Relaxed point defects in MgSnAs2 (I-42d)

Each is one defect in a periodic cell, named by the atoms that it adds and removes. Nearby atoms may have rearranged, and its site needn't be the most stable one. Unless it was free, the lattice is the bulk crystal's, which may come from another functional.

One interstitial Sn atom (As24Mg12Sn13, charge +4), relaxed in r2SCAN+rVV10:
49
Lattice="3.0359 -9.1078 -5.9356 3.0359 9.1078 -5.9356 9.1078 -3.0359 5.9356" pbc="T T T"
Mg 6.085 -2.998 -8.884
Sn 9.113 -0.018 -8.876
As 4.65 -4.539 -7.372
As 7.543 -1.462 -7.41
As 4.534 1.592 -7.411
Mg 9.085 -2.924 -5.975
Sn 6.045 0.059 -5.967
Sn 6.117 -6.092 -5.905
Mg 3.068 -3.069 -5.942
Sn 12.129 -0.008 -5.891
Mg 3.196 3.13 -5.875
Mg 3.098 -9.056 -5.85
As 7.652 -4.509 -4.517
As 4.516 -1.462 -4.505
As 7.543 1.568 -4.484
As 4.621 -7.568 -4.407
As 10.602 -1.504 -4.423
As 4.6 4.667 -4.413
As 13.724 -4.437 -4.343
Sn 5.962 -3.108 -3.165
Mg 9.054 0.046 -3.13
Mg 9 -6.028 -2.958
Sn 6.105 3.111 -2.989
Mg 3.137 -6.082 -2.902
Sn 12.135 -2.954 -2.937
Mg 3.149 -0.027 -2.889
As 7.646 -7.632 -1.503
As 10.7 -4.636 -1.55
As 1.514 -1.48 -1.451
As 4.596 1.585 -1.517
As 10.616 1.662 -1.455
As 7.558 4.669 -1.501
As 10.584 -10.701 -1.374
As 4.645 -4.508 -1.437
As 7.505 -1.658 -1.367
Sn 9.136 -0.024 -0.107
Mg 6.113 -6.158 -0.049
Sn 9.053 -3.366 -0.004
Sn 3.094 -2.986 -0.001
Sn 9.163 3.362 0.009
Mg 5.898 0.04 0.07
As 10.734 -7.683 1.474
As 10.492 -1.565 1.503
As 7.753 1.526 1.489
As 7.545 -4.722 1.574
As 4.567 -1.531 1.552
Sn 9.341 -6.062 2.862
Mg 6.127 -3.032 2.949
Sn 9.106 -0.029 3.275

One interstitial Sn atom (As24Mg12Sn13, charge +2), relaxed in r2SCAN+rVV10:
49
Lattice="3.0359 -9.1078 -5.9356 3.0359 9.1078 -5.9356 9.1078 -3.0359 5.9356" pbc="T T T"
Mg 6.284 -2.882 -8.701
As 4.744 1.422 -7.548
As 4.515 -4.605 -7.419
As 7.775 -1.417 -7.308
Mg 3.211 2.865 -6.186
Sn 6.117 -6.089 -5.947
Mg 3.047 -3.001 -5.94
Sn 6.162 0.016 -5.891
Sn 12.076 0.012 -5.882
Mg 3.092 9.059 -5.912
Mg 9.127 -3.007 -5.804
As 4.574 -7.579 -4.483
As 13.663 -4.609 -4.47
As 4.595 -1.506 -4.482
As 4.541 4.582 -4.536
As 7.588 -4.563 -4.435
As 7.648 1.588 -4.441
As 10.636 -1.504 -4.338
Sn 6.132 -9.041 -2.995
Mg 9.162 -6.051 -2.991
Mg 3.094 -6.02 -3.046
Sn 6.073 -3.032 -2.97
Mg 3.11 0.03 -3.012
Sn 6.036 3.042 -3.03
Sn 12.174 -3.068 -2.949
Mg 9.087 0.026 -2.925
As 7.428 4.763 -1.651
As 1.53 -1.453 -1.57
As 7.653 -7.55 -1.507
As 4.546 -4.542 -1.495
As 10.647 -4.548 -1.479
As 7.581 -1.507 -1.493
As 4.597 1.532 -1.503
As 10.633 1.601 -1.507
As 10.446 -10.804 -1.334
Sn 8.938 3.264 -0.229
Mg 6.099 -6.042 -0.054
Sn 3.039 -2.958 -0.094
Sn 9.11 -3.017 -0.046
Mg 6.119 0.038 -0.021
As 10.645 -7.587 1.442
As 7.608 -4.535 1.441
As 4.539 -1.453 1.407
As 10.627 -1.485 1.479
Sn 10.739 1.522 1.465
As 7.671 1.551 1.462
Mg 6.05 -2.999 2.805
Sn 9.154 -6.033 2.894
Sn 8.92 -0.214 3.149

One interstitial Sn atom (As24Mg12Sn13, charge +1, atomic moments summing to 0.6 μB), relaxed in r2SCAN+rVV10:
49
Lattice="3.0359 -9.1078 -5.9356 3.0359 9.1078 -5.9356 9.1078 -3.0359 5.9356" pbc="T T T"
Mg 6.226 -2.964 -8.736
As 4.665 1.489 -7.51
As 4.47 -4.681 -7.404
As 7.703 -1.426 -7.365
Sn 6.148 -6.093 -5.958
Mg 3.075 -3.024 -5.931
Mg 9.121 -2.978 -5.872
Sn 6.136 0.045 -5.926
Sn 12.103 -0.039 -5.846
Mg 3.182 8.966 -5.818
As 4.517 4.607 -4.587
As 4.615 -7.575 -4.458
As 7.646 -4.567 -4.456
As 13.616 -4.634 -4.467
As 4.617 -1.506 -4.484
As 7.646 1.584 -4.469
As 10.593 -1.502 -4.323
Sn 6.029 3.092 -3.103
Sn 6.157 -9.065 -2.991
Mg 9.199 -6.062 -2.986
Mg 3.1 -6.031 -3.027
Sn 12.171 -3.057 -2.957
Sn 6.126 -3.029 -2.988
Mg 3.13 0.041 -3.016
Mg 9.076 0.056 -2.914
As 7.387 4.887 -1.812
As 1.587 -1.475 -1.567
As 7.705 -7.595 -1.502
As 4.609 -4.554 -1.517
As 10.677 -4.559 -1.47
As 7.616 -1.517 -1.473
As 4.644 1.552 -1.532
As 10.563 1.67 -1.495
As 10.434 -10.988 -1.15
Sn 8.813 3.377 -0.299
Mg 12.216 -0.089 -0.208
Mg 6.146 -6.067 -0.062
Sn 3.102 -2.99 -0.085
Sn 9.155 -3.029 -0.026
Mg 6.192 0.104 -0.036
As 7.627 -4.537 1.441
As 4.588 -1.393 1.356
As 10.653 -7.591 1.462
As 10.605 -1.482 1.522
Sn 10.511 1.534 1.505
As 7.741 1.584 1.468
Mg 6.108 -2.926 2.771
Sn 9.151 -6.04 2.923
Sn 8.792 -0.34 3.239

Mg in place of one As atom (As23Mg13Sn12, charge +1), relaxed in r2SCAN+rVV10:
48
Lattice="3.0359 -9.1078 -5.9356 3.0359 9.1078 -5.9356 9.1078 -3.0359 5.9356" pbc="T T T"
Mg 6.207 -3.058 -9.045
Sn 8.856 0.18 -8.818
As 4.606 -4.466 -7.592
As 4.814 1.435 -7.596
Mg 4.949 4.105 -7.632
As 7.707 -1.692 -7.385
Sn 5.655 -6.242 -5.953
Mg 9.133 -3.283 -5.912
Sn 6.177 -0.166 -5.947
Sn 12.199 -0.091 -5.903
As 4.655 4.475 -4.66
As 7.433 -4.769 -4.561
As 13.819 -4.503 -4.552
As 4.528 -1.563 -4.504
As 10.638 -1.633 -4.485
As 7.641 1.434 -4.473
Mg 3.825 -6.711 -3.357
Mg 9.092 -6.104 -3.06
Sn 6.108 -3.098 -3.097
Sn 12.209 -3.099 -3.043
Mg 9.163 -0.075 -2.991
Mg 3.126 -0.001 -3.007
Sn 6.09 2.962 -3.013
As 4.596 -4.633 -1.551
As 10.833 1.44 -1.573
As 7.686 4.501 -1.584
As 10.732 -10.583 -1.536
As 7.714 -7.682 -1.492
As 10.647 -4.594 -1.549
As 1.668 -1.589 -1.531
As 7.538 -1.543 -1.536
As 4.465 1.578 -1.481
Mg 0.122 0.012 -0.184
Mg 6.142 -6.194 -0.054
Mg 12.173 -6.139 -0.085
Sn 9.108 -3.049 -0.106
Mg 6.036 0.056 -0.09
Sn 9.275 3.025 -0.112
Mg 12.13 -0.3 0.007
Sn 3.259 -2.948 0.08
As 7.639 1.58 1.317
As 7.568 -4.534 1.405
As 10.813 -7.749 1.547
As 10.565 -1.613 1.511
As 4.533 -1.288 1.6
Sn 9.159 -6.019 2.822
Sn 9.114 0.116 2.869
Mg 6.097 -2.956 2.955

Mg in place of one As atom (As23Mg13Sn12, charge +3), relaxed in r2SCAN+rVV10:
48
Lattice="3.0359 -9.1078 -5.9356 3.0359 9.1078 -5.9356 9.1078 -3.0359 5.9356" pbc="T T T"
Mg 6.206 -3.175 -8.928
As 4.797 1.496 -7.631
Mg 4.795 4.182 -7.638
As 4.57 -4.613 -7.451
As 7.666 -1.525 -7.506
Mg 9.211 -3.112 -6.044
Sn 6.166 -0.058 -5.961
Mg 9.091 2.963 -6.015
Sn 6.017 -6.158 -5.911
Mg 3.017 2.71 -5.9
As 7.571 -4.582 -4.557
As 4.631 4.439 -4.603
As 10.653 -1.574 -4.512
As 4.555 -1.523 -4.545
As 7.658 1.45 -4.454
As 13.751 -4.653 -4.403
Mg 3.617 -6.523 -3.421
Mg 9.187 -6.043 -3.082
Sn 6.084 -3.037 -3.084
Sn 6.013 -8.951 -3.034
Sn 12.192 -3.062 -3.045
Mg 9.191 -0.062 -2.986
Mg 3.113 -0.04 -3.002
Sn 6.122 2.962 -2.994
As 7.68 -7.551 -1.551
As 4.531 -4.618 -1.61
As 7.586 -1.55 -1.558
As 10.699 -10.626 -1.47
As 10.682 -4.564 -1.542
As 1.634 -1.609 -1.543
As 10.844 1.431 -1.546
As 4.537 1.482 -1.48
As 7.696 4.447 -1.526
Mg 12.052 5.813 -0.189
Mg 12.175 -6.1 -0.066
Sn 9.101 -3.072 -0.109
Mg 6.134 -0.002 -0.079
Sn 9.125 -9.146 -0.023
Sn 9.249 2.938 -0.041
Sn 3.196 -2.989 0.078
As 7.526 -4.532 1.373
As 7.654 1.49 1.409
As 10.757 -7.701 1.486
As 10.577 -1.673 1.511
As 4.606 -1.394 1.531
Sn 9.091 -6.005 2.803
Sn 9.134 -0.024 2.912
Mg 6.106 -3.024 3.001

Mg in place of one As atom (As23Mg13Sn12, charge +5), relaxed in r2SCAN+rVV10:
48
Lattice="3.0359 -9.1078 -5.9356 3.0359 9.1078 -5.9356 9.1078 -3.0359 5.9356" pbc="T T T"
Mg 6.177 -0.103 -8.986
Mg 6.032 -3.265 -8.945
Mg 5.749 3.468 -8.605
Sn 9.467 -0.327 -8.481
As 4.671 1.379 -7.507
As 4.446 -4.612 -7.368
As 7.525 -1.613 -7.326
Sn 6.375 -5.74 -6.219
Mg 3.076 -2.888 -5.988
Mg 3.107 3.007 -5.997
Sn 5.998 6.08 -5.925
Mg 9.222 -3.185 -5.832
Sn 6.124 0.016 -5.698
As 10.635 -1.457 -4.497
As 4.595 4.476 -4.472
As 13.632 -4.59 -4.396
As 4.499 -1.469 -4.389
As 7.713 1.547 -4.402
As 7.552 -4.544 -4.324
Mg 9.154 -6.133 -3.014
Sn 11.98 -3.062 -2.997
Sn 6.173 3.057 -2.979
Sn 6.029 -2.931 -2.916
Mg 9.158 -0.014 -2.924
Mg 3.006 0.085 -2.943
As 10.542 -10.522 -1.644
As 10.781 1.507 -1.574
As 10.547 -4.566 -1.493
As 1.534 -1.483 -1.507
As 7.583 -1.453 -1.472
As 4.616 1.537 -1.509
As 7.686 4.596 -1.516
As 7.64 -7.527 -1.406
As 4.588 -4.483 -1.418
Mg 11.667 5.759 -0.487
Sn 9.176 2.941 -0.157
Sn 9.202 -9.081 0.035
Mg 6.074 -6.019 0.024
Sn 9.071 -3.005 -0.037
Mg 6.187 0.129 0.013
As 4.435 -1.327 1.343
As 10.677 -7.456 1.387
As 10.696 -1.55 1.374
As 7.563 -4.472 1.461
As 7.715 1.584 1.476
Mg 5.994 -2.931 2.817
Sn 9.188 -0.059 2.836
Sn 9.122 -5.977 2.872

Mg in place of one As atom (As23Mg13Sn12, charge -1), relaxed in r2SCAN+rVV10:
48
Lattice="3.0359 -9.1078 -5.9356 3.0359 9.1078 -5.9356 9.1078 -3.0359 5.9356" pbc="T T T"
Mg 6.179 -2.865 -8.968
Sn 8.75 0.387 -8.68
Mg 6.564 2.644 -8.702
As 4.637 -4.407 -7.578
As 4.67 1.479 -7.309
As 7.638 -1.548 -7.249
Sn 5.772 -6.207 -5.967
Mg 3.139 3.153 -5.971
Mg 3.087 -3.213 -5.895
Mg 9.125 -3.14 -5.819
Sn 6.055 -0.106 -5.76
Sn 12.247 -0.134 -5.84
Mg 3.453 -8.197 -5.605
As 13.829 -4.311 -4.568
As 7.456 -4.692 -4.461
As 7.657 1.508 -4.407
As 4.647 4.638 -4.426
As 4.466 -1.583 -4.308
As 10.645 -1.568 -4.324
Sn 6.212 3.129 -2.959
Mg 9.038 -6.052 -2.873
Sn 6.125 -3.055 -2.92
Sn 12.22 -3.058 -2.868
Mg 3.082 0.131 -2.884
Mg 9.231 0.108 -2.855
As 10.709 -10.635 -1.573
As 4.622 1.708 -1.49
As 10.806 1.758 -1.496
As 7.801 4.666 -1.459
Mg 10.889 4.895 -1.459
As 10.653 -4.597 -1.375
As 7.623 -1.46 -1.444
As 7.682 -7.617 -1.286
As 4.603 -4.473 -1.334
As 1.458 -1.174 -1.256
Mg 5.996 0.069 -0.049
Mg 6.185 -6.006 0.15
Sn 9.128 -2.983 0.06
Sn 3.02 -2.833 0.065
Sn 9.147 3.013 0.149
As 10.712 -1.425 1.441
As 11.124 -8.185 1.506
As 7.51 1.529 1.528
As 4.289 -1.103 1.57
As 7.625 -4.416 1.669
Sn 9.587 -6.105 2.804
Mg 5.898 -2.687 2.754
Sn 9.18 0.094 2.912

Mg in place of one As atom (As23Mg13Sn12, charge -3), relaxed in r2SCAN+rVV10:
48
Lattice="3.0359 -9.1078 -5.9356 3.0359 9.1078 -5.9356 9.1078 -3.0359 5.9356" pbc="T T T"
Sn 8.726 -0.237 -9.214
Mg 6.036 -2.983 -9.056
Mg 5.844 2.887 -9.018
As 4.454 -4.493 -7.664
As 7.53 -1.714 -7.342
As 4.477 1.416 -7.341
Sn 5.695 -6.278 -6.197
Mg 9.133 -3.127 -5.868
Sn 6.065 -0.092 -5.922
Mg 3.586 -8.331 -5.217
As 7.401 -4.71 -4.612
As 13.783 -4.328 -4.619
As 4.44 -1.558 -4.456
As 10.673 -1.536 -4.464
As 7.635 1.466 -4.502
As 4.61 4.603 -4.528
Mg 5.724 -6.459 -3.326
Mg 8.966 -6.206 -3.03
Sn 5.998 -3.115 -3.041
Sn 12.13 -3.127 -2.996
Mg 9.148 -0.029 -2.987
Sn 6.111 3.043 -3.046
Mg 2.933 0.004 -2.949
As 7.381 -7.855 -1.695
As 4.52 -4.747 -1.569
As 10.524 -4.665 -1.558
As 7.523 -1.55 -1.56
As 4.549 1.561 -1.604
As 10.65 1.567 -1.515
As 7.625 4.535 -1.484
As 10.962 -10.866 -1.309
As 1.356 -1.14 -1.17
Sn 9.24 -9.13 -0.1
Mg 6.148 -6.198 -0.09
Sn 9.063 -3.073 -0.075
Sn 3.075 -2.943 -0.123
Mg 5.928 -0.051 -0.055
Mg 12.088 -6.166 -0.046
Mg 12.146 0.047 -0.011
Sn 9.158 3.05 0.04
As 7.55 -4.587 1.422
As 10.594 -1.521 1.374
As 7.51 1.473 1.394
As 10.571 -7.494 1.592
As 4.618 -1.628 1.556
Sn 8.989 -0.091 2.898
Sn 9.164 -5.859 3.087
Mg 6.215 -3.05 3.058

Mg in place of one As atom (As23Mg13Sn12, charge +2, atomic moments summing to 0.6 μB), loosely relaxed in r2SCAN+rVV10:
48
Lattice="3.0359 -9.1078 -5.9356 3.0359 9.1078 -5.9356 9.1078 -3.0359 5.9356" pbc="T T T"
Mg 6.221 -3.122 -8.987
Sn 8.936 0.153 -8.886
As 4.832 1.46 -7.625
Mg 4.855 4.143 -7.648
As 4.581 -4.515 -7.538
As 7.69 -1.628 -7.419
Mg 9.206 -3.204 -5.966
Mg 9.127 2.941 -6.003
Sn 5.811 -6.171 -5.897
Sn 6.174 -0.118 -5.944
Sn 12.177 -0.054 -5.94
Mg 3.041 2.701 -5.912
As 7.507 -4.647 -4.566
As 4.644 4.445 -4.628
As 13.778 -4.597 -4.47
As 10.658 -1.595 -4.497
As 4.534 -1.536 -4.515
As 7.647 1.443 -4.455
Mg 3.746 -6.608 -3.415
Mg 9.138 -6.064 -3.084
Sn 6.098 -3.056 -3.083
Sn 12.21 -3.075 -3.043
Mg 9.18 -0.068 -2.985
Mg 3.123 -0.01 -2.989
Sn 6.1 2.955 -2.987
As 4.56 -4.628 -1.59
As 10.66 -4.568 -1.555
As 10.861 1.423 -1.565
As 7.708 4.461 -1.556
As 10.713 -10.597 -1.507
As 7.69 -7.608 -1.532
As 1.653 -1.608 -1.543
As 7.556 -1.53 -1.538
As 4.481 1.548 -1.452
Mg 12.17 -6.105 -0.081
Sn 9.103 -3.053 -0.111
Mg 6.065 0.027 -0.075
Sn 9.271 2.961 -0.08
Sn 3.224 -2.981 0.079
As 7.548 -4.531 1.383
As 7.646 1.53 1.36
As 10.789 -7.724 1.504
As 10.572 -1.645 1.513
As 4.557 -1.35 1.571
Sn 9.127 -6.012 2.8
Sn 9.129 0.05 2.889
Mg 6.102 -2.99 2.975
Mg 9.079 -3.205 5.723

Mg in place of one As atom (As23Mg13Sn12, charge +4, atomic moments summing to 0.4 μB), relaxed in r2SCAN+rVV10:
48
Lattice="3.0359 -9.1078 -5.9356 3.0359 9.1078 -5.9356 9.1078 -3.0359 5.9356" pbc="T T T"
Mg 6.248 -0.001 -9.018
Mg 6.089 -3.193 -8.878
Sn 9.187 -0.005 -8.817
Mg 5.8 3.419 -8.642
As 4.653 1.389 -7.479
As 4.454 -4.592 -7.391
As 7.587 -1.586 -7.342
Sn 6.34 -5.771 -6.201
Mg 3.123 3.036 -5.981
Mg 9.187 -3.138 -5.877
Mg 3.06 -2.932 -5.948
Sn 6.136 -0.037 -5.746
As 10.613 -1.477 -4.482
As 4.597 4.528 -4.466
As 13.651 -4.586 -4.373
As 4.51 -1.487 -4.386
As 7.676 1.545 -4.426
As 7.565 -4.553 -4.345
Mg 9.156 -6.123 -2.982
Sn 11.999 -3.055 -2.987
Mg 3.008 0.075 -2.96
Sn 6.149 3.059 -2.988
Sn 6.044 -2.959 -2.918
Mg 9.139 0.007 -2.94
As 10.58 -10.546 -1.597
As 10.754 1.503 -1.551
As 7.611 -7.543 -1.458
As 10.572 -4.565 -1.473
As 1.565 -1.515 -1.517
As 7.598 -1.47 -1.48
As 4.6 1.527 -1.51
As 7.66 4.566 -1.487
As 4.607 -4.512 -1.417
Mg 11.754 5.762 -0.432
Sn 9.17 2.948 -0.112
Sn 9.124 -9.106 -0.017
Mg 6.119 -6.036 0.028
Sn 3.035 -3.005 0.024
Sn 9.077 -3.013 -0.018
Mg 6.139 0.068 0.006
As 10.638 -7.524 1.379
As 10.694 -1.531 1.382
As 4.524 -1.402 1.428
As 7.571 -4.479 1.498
As 7.674 1.56 1.47
Sn 9.168 -0.052 2.846
Sn 9.131 -6.014 2.889
Mg 6.007 -2.968 2.914

Mg in place of one As atom (As23Mg13Sn12, charge -2, atomic moments summing to 0.4 μB), loosely relaxed in r2SCAN+rVV10:
48
Lattice="3.0359 -9.1078 -5.9356 3.0359 9.1078 -5.9356 9.1078 -3.0359 5.9356" pbc="T T T"
Sn 8.284 0.072 -9.423
Mg 6.075 -3.062 -8.964
As 4.464 -4.484 -7.551
As 4.582 1.44 -7.461
As 7.576 -1.601 -7.445
Sn 5.537 -6.303 -5.968
Mg 9.148 -3.058 -5.966
Sn 6.086 -0.107 -5.965
Mg 3.267 -8.99 -5.723
As 7.477 -4.627 -4.599
As 13.676 -4.558 -4.537
As 10.682 -1.522 -4.499
As 7.61 1.465 -4.514
As 4.563 4.508 -4.509
As 4.487 -1.514 -4.445
Mg 6.075 -6.267 -3.115
Mg 3.076 -6.23 -3.09
Mg 9.086 -6.164 -2.98
Sn 12.136 -3.095 -3.02
Sn 6.077 -3.028 -3.026
Mg 9.111 -0.051 -3.015
Sn 6.063 2.971 -3.002
Mg 3.029 0.035 -2.941
As 7.466 -7.934 -1.707
As 4.619 -4.682 -1.52
As 10.564 -4.58 -1.511
As 7.528 -1.488 -1.475
As 10.624 1.497 -1.526
As 4.461 1.615 -1.468
As 7.604 4.535 -1.545
As 10.765 -10.693 -1.397
As 1.56 -1.485 -1.392
Mg 12.162 -0.034 -0.069
Sn 9.216 -9.011 -0.022
Mg 6.243 -6.249 -0.031
Mg 12.111 -6.085 -0.019
Sn 3.118 -3.054 0.038
Sn 9.067 -3.035 -0.021
Mg 5.854 -0.037 -0.02
Sn 9.088 3.004 -0.039
As 10.612 -1.515 1.442
As 7.507 1.47 1.38
As 7.552 -4.552 1.486
As 10.706 -7.544 1.612
As 4.372 -1.42 1.628
Sn 9.041 0.004 2.913
Sn 9.137 -6.011 3.022
Mg 6.065 -2.938 2.999

Sn in place of one Mg atom (As48Mg23Sn25, charge +2), relaxed in r2SCAN+rVV10:
96
Lattice="-9.1078 -9.1078 -5.9356 9.1078 -9.1078 -5.9356 6.0719 -6.0719 11.8711" pbc="T T T"
As 1.527 -16.671 -10.354
Mg -0.054 -15.141 -8.863
As -1.512 -16.678 -7.383
As 1.532 -13.674 -7.419
Sn 6.05 -12.165 -6.003
Sn 0.006 -18.208 -5.898
Mg -3.055 -15.151 -5.923
Mg 3.048 -15.165 -5.915
Sn 0.003 -12.151 -5.933
Sn -9.105 -9.108 -5.935
Mg -3.006 -9.096 -5.928
Mg 3.017 -9.116 -5.93
As -1.515 -13.662 -4.453
As 1.52 -10.633 -4.45
As 4.546 -19.749 -4.439
As 1.538 -16.69 -4.439
As 4.582 -13.634 -4.437
As 7.585 -10.65 -4.42
As -4.531 -10.616 -4.45
As -1.506 -7.581 -4.443
As 4.533 -7.591 -4.445
Mg 3.05 -18.21 -2.959
Sn 0.009 -15.171 -2.965
Sn 6.085 -15.187 -2.962
Mg -3.018 -12.153 -2.961
Mg 3.038 -12.132 -2.969
Sn 0.006 -9.11 -2.966
Mg -3.041 -6.1 -2.968
Mg 3.014 -6.062 -2.956
Mg 9.164 -12.178 -2.927
Sn -6.053 -9.168 -2.922
Sn 6.057 -9.045 -2.923
As 1.548 -19.753 -1.494
As -1.498 -16.709 -1.494
As 4.553 -16.692 -1.482
As -4.555 -13.659 -1.495
As 1.528 -13.651 -1.491
As 7.587 -13.652 -1.485
As -1.515 -10.629 -1.487
As 4.576 -10.634 -1.489
As -4.571 -7.589 -1.474
As 1.527 -7.596 -1.486
As -1.506 -4.578 -1.489
As 4.531 -4.529 -1.493
As 10.62 -10.637 -1.446
Mg 0.02 -18.22 -0.014
Mg 6.071 -18.191 -0.002
Sn 3.034 -15.168 0
Sn 9.12 -15.173 -0.003
Mg 0.02 -12.132 -0.018
Mg 6.082 -12.144 0.009
Sn -3.036 -9.124 0
Sn 3.047 -9.108 -0.001
Mg 0.01 -6.099 -0.002
Sn 3.021 -21.224 0.067
Sn 3.053 -3.062 0.071
As -1.502 -13.675 1.447
As 4.564 -19.704 1.496
As 1.512 -16.701 1.481
As 7.583 -16.678 1.478
As 4.566 -13.665 1.482
As 10.632 -13.659 1.498
As 1.527 -10.627 1.478
As 7.589 -10.627 1.497
As -1.523 -7.596 1.475
As 4.566 -7.59 1.479
As 1.508 -4.581 1.495
Sn 9.083 -18.217 2.95
Mg 12.112 -15.24 2.933
Mg 0.039 -15.125 2.932
Sn -2.969 -12.129 2.927
Mg 0.013 -9.101 2.946
Sn 3.037 -18.182 2.986
Mg 6.075 -15.17 2.976
Sn 9.102 -12.153 2.979
Sn 3.061 -12.131 2.955
Mg 6.074 -9.104 2.97
Sn 3.047 -6.096 2.979
As -1.489 -16.704 4.421
As 10.601 -16.693 4.441
As 1.553 -13.673 4.441
As 13.638 -13.654 4.42
As -1.519 -10.606 4.448
As 4.568 -16.686 4.461
As 7.591 -13.661 4.468
As 4.556 -10.612 4.454
As 1.513 -7.6 4.454
Sn 0.032 -12.133 5.866
Sn 6.069 -12.132 5.938
Mg 3.011 -9.135 5.928
Sn 6.078 -6.08 5.898
Mg 3.049 -3.06 5.949
As 1.499 -10.66 7.434
As 7.603 -10.604 7.419
As 4.54 -7.586 7.383
Sn 6.016 -9.123 8.862

Mg in place of one Sn atom (As48Mg25Sn23, charge -2), relaxed in r2SCAN+rVV10:
96
Lattice="-9.1078 -9.1078 -5.9356 9.1078 -9.1078 -5.9356 6.0719 -6.0719 11.8711" pbc="T T T"
As 1.515 -16.709 -10.351
Mg -0.08 -15.214 -8.881
As 1.51 -13.702 -7.419
Mg -3.003 -15.202 -5.977
Mg 3.021 -15.223 -5.886
Sn -0.015 -12.181 -5.934
Sn 6.087 -12.122 -5.91
Mg 3.022 -9.131 -5.935
Mg 9.099 -9.105 -5.903
As 1.5 -16.715 -4.489
As 4.555 -13.659 -4.462
As 1.513 -10.657 -4.452
As -4.533 -10.629 -4.478
As 4.524 -7.601 -4.482
As 4.518 -19.739 -4.45
As -1.52 -13.684 -4.43
As 7.589 -10.615 -4.412
As -1.531 -7.598 -4.443
Mg 3.004 -18.146 -2.997
Sn 0.075 -15.214 -3.001
Sn 6.074 -15.168 -2.958
Mg -3.042 -12.16 -2.976
Mg 3.04 -12.156 -2.951
Sn -0.002 -9.128 -2.967
Mg -3.053 -6.083 -2.956
Mg 3.033 -6.082 -2.981
Mg 9.179 -12.118 -2.945
Sn -6.097 -9.191 -2.937
Sn 6.093 -9.024 -2.935
As 4.568 -16.701 -1.469
As 1.503 -13.645 -1.459
As 7.59 -13.635 -1.49
As -1.529 -10.638 -1.475
As 4.565 -10.622 -1.507
As 10.613 -10.615 -1.455
As -4.572 -7.601 -1.499
As 1.517 -7.602 -1.488
As -1.529 -4.558 -1.481
As 4.544 -4.566 -1.486
As 7.597 -7.605 -1.45
Mg 6.083 -18.216 -0.002
Sn 3.023 -15.182 0
Sn 9.109 -15.158 0
Mg -0.006 -12.142 0.02
Mg 6.083 -12.109 0.038
Mg 12.096 -12.135 -0.046
Sn -3.065 -9.111 0.001
Sn 3.061 -9.115 -0.003
Mg 9.102 -9.114 -0.003
Mg -0.01 -6.091 -0.011
Sn 3.037 -3.039 -0.005
As 7.597 -10.621 1.449
As 4.55 -19.73 1.451
As 1.5 -16.713 1.478
As 7.595 -16.699 1.482
As -1.53 -13.673 1.485
As 4.551 -13.671 1.477
As 10.614 -13.653 1.503
As 1.515 -10.613 1.488
As -1.526 -7.6 1.484
As 4.579 -7.6 1.49
As 1.509 -4.576 1.459
Sn 9.024 -12.119 2.936
Mg 6.097 -9.191 2.943
Sn 3.031 -18.23 2.961
Sn 9.091 -18.233 2.986
Mg -0.009 -15.191 2.965
Mg 6.07 -15.183 2.964
Mg 12.132 -15.173 2.966
Sn -3.061 -12.147 2.963
Sn 3.036 -12.145 2.965
Mg -0.007 -9.109 2.974
Sn 3.042 -6.082 2.957
As 4.561 -16.711 4.438
As 10.625 -16.704 4.45
As 1.516 -13.674 4.445
As -1.518 -10.641 4.45
As 10.614 -10.627 4.406
As 7.599 -7.603 4.413
As 7.584 -13.691 4.468
As 13.655 -13.672 4.464
As 4.527 -10.624 4.477
As 1.511 -7.592 4.453
As 4.548 -4.563 4.46
Mg 3.046 -15.191 5.919
Sn 6.065 -12.16 5.933
Sn 12.105 -12.134 5.916
Mg 9.105 -9.12 5.901
Sn 6.089 -6.098 5.905
Sn -0.017 -12.176 5.951
Mg 3.016 -9.106 5.952
As 1.507 -10.636 7.421
As 7.588 -10.628 7.412
As 4.55 -7.583 7.419
Sn 6.067 -9.112 8.905
As 7.573 -7.582 10.394
